Relaxed crystal structures

PdSeO3 (P21/m), relaxed in vdW-DF3-opt2:
{"group": "P2_1/m", "cell": {"a": 3.878, "b": 6.428, "c": 6.055, "beta": 95.45}, "sites": [["Pd", "2a", 0, 0, 0], ["Se", "2e", 0.4446, 0.25, 0.6627], ["O", "2e", 0.2932, 0.25, 0.9433], ["O", "4f", 0.285, 0.5384, 0.295]]}

PdSO3 (P21/m), relaxed in vdW-DF3-opt2:
{"group": "P2_1/m", "cell": {"a": 5.137, "b": 6.339, "c": 5.074, "beta": 119.27}, "sites": [["Pd", "2e", 0.1538, 0.25, 0.3508], ["S", "2e", 1.0083, 0.25, 0.6887], ["O", "2e", 0.2721, 0.25, 1.0015], ["O", "4f", 0.201, 0.5674, 0.358]]}

PdSO3 (P21/m), relaxed in vdW-DF3-opt2:
{"group": "P2_1/m", "cell": {"a": 4.027, "b": 6.634, "c": 5.385, "beta": 85.27}, "sites": [["Pd", "2a", 0, 0, 0], ["S", "2e", 0.5265, 0.25, 0.6699], ["O", "2e", 0.2829, 0.25, 0.9401], ["O", "4f", 0.2686, 0.5608, 0.2947]]}

AuSeO3 (P-1), relaxed in vdW-DF3-opt2:
{"group": "P-1", "cell": {"a": 4.532, "b": 4.832, "c": 7.323, "alpha": 80.44, "beta": 79.4, "gamma": 86.68}, "sites": [["Au", "1a", 0, 0, 0], ["Au", "1b", 0, 0, 0.5], ["Se", "2i", 0.461, 0.6031, 0.2482], ["O", "2i", 0.1831, 0.6284, 0.1044], ["O", "2i", 0.2609, 0.6603, 0.4617], ["O", "2i", 0.389, 0.0583, 0.8179]]}

Sb2OSe2 (C2/m), relaxed in vdW-DF3-opt2:
{"group": "C2/m", "cell": {"a": 11.272, "b": 4.127, "c": 10.545, "beta": 104.01}, "sites": [["Sb", "4i", 0.1104, 0, 0.3781], ["Sb", "4i", 0.2026, 0, 0.8686], ["O", "4i", 0.2537, 0, 0.0683], ["Se", "4i", 0.3479, 0, 0.4115], ["Se", "4i", 0.4216, 0, 0.8142]]}

LaBiOSe2 (P4/nmm), relaxed in vdW-DF3-opt2:
{"group": "P4/nmm", "origin": 2, "cell": {"a": 4.126, "c": 14.663}, "sites": [["La", "2c", 0.25, 0.25, 0.0825], ["Bi", "2c", 0.25, 0.25, 0.6328], ["O", "2a", 0.75, 0.25, 0], ["Se", "2c", 0.25, 0.25, 0.4007], ["Se", "2c", 0.25, 0.25, 0.8138]]}
